Relaxed point defects in CaCu2O4 (I41/a)

Each is one defect in a periodic cell, named by the atoms that it adds and removes. Nearby atoms may have rearranged, and its site needn't be the most stable one. Unless it was free, the lattice is the bulk crystal's, which may come from another functional.

One Cu vacancy (Ca12Cu23O48, net moment 1 μB), relaxed in r2SCAN:
83
Lattice="-2.8526 8.5577 -4.6958 2.8526 8.5577 4.6958 5.7051 22.8205 -9.3916" pbc="T T T"
O 3.812 31.536 -11.084
O 3.703 25.816 -11.019
O 4.444 29.142 -10.101
O 4.436 34.788 -10.108
Cu 2.885 22.815 -9.392
Cu 2.905 25.702 -9.37
Cu 2.862 28.58 -9.388
O 1.317 22.212 -8.671
O 4.477 26.3 -8.673
O 3.514 31.8 -8.376
Ca 0.03 18.538 -8.226
Ca 5.72 24.236 -8.213
Ca 5.692 29.887 -8.212
Ca 5.715 35.647 -8.206
O 3.696 22.958 -7.765
O 2.068 19.828 -7.748
O 2.097 25.559 -7.732
O 3.678 28.672 -7.74
Cu 1.448 15.73 -7.033
Cu 1.446 21.395 -7.036
Cu 4.268 21.372 -7.041
Cu 4.302 27.095 -7.035
Cu 7.126 32.793 -7.038
Cu 4.189 32.798 -6.946
O -0.751 14.132 -6.348
O 0.781 17.267 -6.317
O 4.916 19.823 -6.329
O 4.908 25.52 -6.335
O 6.536 28.638 -6.335
O 4.925 31.237 -6.341
Ca 2.872 18.555 -5.861
Ca 2.932 24.199 -5.852
O -1.54 10.802 -5.419
O 1.612 14.862 -5.42
O 4.185 16.56 -5.353
O 1.547 20.567 -5.401
O 4.055 22.126 -5.445
O 4.164 27.897 -5.394
O 7.301 31.991 -5.404
Cu 0.025 11.423 -4.714
Cu 0.043 14.269 -4.697
Cu -0.023 17.106 -4.682
Cu 5.713 25.622 -4.696
Cu 5.739 28.507 -4.691
O -1.534 7.937 -3.994
O 1.589 12.03 -3.987
O 1.555 17.712 -3.983
O 4.153 19.374 -3.985
O 1.584 23.429 -3.979
O 4.133 25.082 -3.969
O 7.309 29.121 -3.994
Ca 2.861 21.378 -3.576
Ca 2.889 15.7 -3.506
O 0.845 8.698 -3.075
O -0.785 11.259 -3.08
O 0.848 14.414 -3.059
O 0.808 20.097 -3.067
O 6.532 25.796 -3.055
O 5.206 22.804 -3.048
Cu -1.397 7.133 -2.35
Cu -1.403 12.812 -2.351
Cu 1.448 12.843 -2.351
Cu 1.436 18.537 -2.353
Cu 1.439 7.132 -2.346
Cu 4.306 18.565 -2.349
O 3.694 20.145 -1.652
O 2.047 11.267 -1.649
O 3.681 14.404 -1.631
O 2.06 16.977 -1.641
Ca 0.062 10.008 -1.26
Ca 0.025 4.283 -1.18
Ca 0.012 15.678 -1.172
Ca 5.765 21.352 -1.118
O 1.256 7.945 -0.701
O 1.302 13.639 -0.709
O 4.44 17.748 -0.716
Cu 2.834 11.391 -0.002
Cu 2.867 14.257 0.004
Cu 2.881 17.118 -0.011
O 1.324 5.091 0.71
O 1.25 10.759 0.703
O 2.012 8.395 1.643
O 2.054 14.109 1.64

One Ca vacancy (Ca11Cu24O48, net moment 2 μB), relaxed in r2SCAN:
83
Lattice="-2.8526 8.5577 -4.6958 2.8526 8.5577 4.6958 5.7051 22.8205 -9.3916" pbc="T T T"
O 3.659 25.789 -11.009
O 3.717 31.405 -11.017
O 4.45 29.07 -10.078
O 4.42 34.843 -10.115
Cu 2.793 22.78 -9.417
Cu 2.845 25.649 -9.369
Cu 2.86 28.517 -9.388
O 1.231 22.2 -8.681
O 4.316 26.418 -8.666
O 4.416 31.992 -8.701
Ca 0.008 18.558 -8.209
Ca 5.714 29.956 -8.224
Ca 5.719 35.623 -8.22
O 3.53 22.859 -7.762
O 2.056 19.835 -7.741
O 2.006 25.524 -7.748
O 3.636 28.72 -7.742
Cu 1.416 15.712 -7.055
Cu 4.301 21.384 -7.069
Cu 4.27 32.797 -7.058
Cu 1.421 21.4 -7.039
Cu 4.237 27.163 -7.013
Cu 7.11 32.782 -7.036
O 4.855 31.221 -6.357
O -0.82 14.116 -6.328
O 0.811 17.276 -6.331
O 4.932 19.827 -6.345
O 4.865 25.62 -6.316
O 6.494 28.65 -6.337
Ca 2.858 18.535 -5.868
Ca 2.912 24.258 -5.914
O -1.475 10.796 -5.411
O 1.551 14.897 -5.413
O 4.144 16.469 -5.404
O 1.568 20.587 -5.402
O 4.148 22.195 -5.431
O 4.121 27.968 -5.387
O 7.194 31.945 -5.422
Cu 0.061 11.446 -4.719
Cu -0.008 14.275 -4.692
Cu -0.004 17.119 -4.693
Cu 5.712 22.798 -4.715
Cu 5.7 25.701 -4.702
Cu 5.707 28.527 -4.689
O -1.446 7.761 -3.974
O 1.614 12.056 -3.988
O 1.566 17.719 -3.978
O 4.135 19.353 -4
O 1.582 23.441 -3.992
O 4.13 25.089 -3.995
O 7.291 29.105 -3.993
Ca 2.828 15.688 -3.51
Ca 2.849 21.407 -3.531
O 0.844 8.705 -3.058
O -0.671 11.359 -3.063
O 4.876 22.71 -3.081
O 6.521 25.811 -3.061
O 0.799 14.415 -3.048
O 0.829 20.091 -3.049
Cu 4.274 18.549 -2.358
Cu -1.366 7.034 -2.315
Cu 1.437 7.129 -2.348
Cu 1.43 12.848 -2.342
Cu 1.455 18.532 -2.337
O 3.701 20.131 -1.659
O 2.042 11.279 -1.63
O 3.662 14.409 -1.631
O 2.046 16.963 -1.617
Ca -0.049 9.973 -1.22
Ca 5.683 21.436 -1.188
Ca 0.025 4.166 -1.109
Ca -0.007 15.737 -1.13
O 1.285 7.945 -0.714
O 1.289 13.649 -0.702
O 4.407 17.764 -0.709
Cu 2.857 11.401 0.009
Cu 2.865 14.246 0.01
Cu 2.864 17.116 0.018
O 1.279 5.102 0.712
O 1.293 10.778 0.712
O 2.038 8.403 1.644
O 2.085 14.03 1.66
Cu 1.42 4.276 2.334
